Relaxed structures from a DFT study of perovskite SrZrO3; (111) film at -2% biaxial strain

They can include metastable forms, forms that only their symmetry keeps from distorting, and reference structures, such as a clean host or a free molecule. Many lattices were held, and may come from another functional. Learned potentials proposed many of the starting structures, and made any amorphous part.

A crystal, started in the perovskite structure (SrZrO3), relaxed in PBEsol while clamped as a (111) film:
{"group": "P2_1/c", "cell": {"a": 8.09, "b": 5.668, "c": 5.833, "beta": 91.88}, "sites": [["O", "4e", 0.0424, 0.7131, 0.7869], ["O", "4e", 0.2498, 0.0799, 0.9776], ["O", "4e", 0.4579, 0.7084, 0.7889], ["Sr", "4e", 0.2503, 0.5091, 0.0375], ["Zr", "2a", 0, 0, 0], ["Zr", "2b", 0.5, 0, 0]]}

A crystal, started in the perovskite structure (SrZrO3), relaxed in r2SCAN+rVV10 while clamped as a (111) film:
{"group": "P2_1/c", "cell": {"a": 8.115, "b": 5.683, "c": 5.842, "beta": 91.88}, "sites": [["O", "4e", 0.041, 0.7133, 0.7867], ["O", "4e", 0.2499, 0.0775, 0.9792], ["O", "4e", 0.4592, 0.7084, 0.7889], ["Sr", "4e", 0.2502, 0.5084, 0.0357], ["Zr", "2a", 0, 0, 0], ["Zr", "2b", 0.5, 0, 0]]}

A crystal, started in the perovskite structure (SrZrO3), relaxed in LDA while clamped as a (111) film:
{"group": "P2_1/c", "cell": {"a": 8.02, "b": 5.62, "c": 5.79, "beta": 91.91}, "sites": [["O", "4e", 0.0439, 0.7121, 0.7879], ["O", "4e", 0.2498, 0.0825, 0.9761], ["O", "4e", 0.4566, 0.7067, 0.7903], ["Sr", "4e", 0.2503, 0.5097, 0.0397], ["Zr", "2a", 0, 0, 0], ["Zr", "2b", 0.5, 0, 0]]}
